Relaxed surfaces of Bi2S3 (P-3m1)

Miller indices refer to the conventional cell with roughly a = 4.0 Å, c = 9.5 Å. A slab's termination, or an adsorbate's site, needn't be the most stable one. Unless it was free, the lattice is the bulk crystal's, which may come from another functional.

A (0001) slab (4 Bi and 6 S atoms), relaxed in r2SCAN+rVV10:
10
Lattice="4.0171 0 0 -2.0086 3.479 0 0 0 30.5282" pbc="T T F"
S 0 2.319 7.236
Bi 2.009 1.16 8.66
S 0 0 10.522
Bi 0 2.319 12.381
S 2.009 1.16 13.803
S 0 2.319 16.725
Bi 2.009 1.16 18.147
S 0 0 20.006
Bi 0 2.319 21.869
S 2.009 1.16 23.292
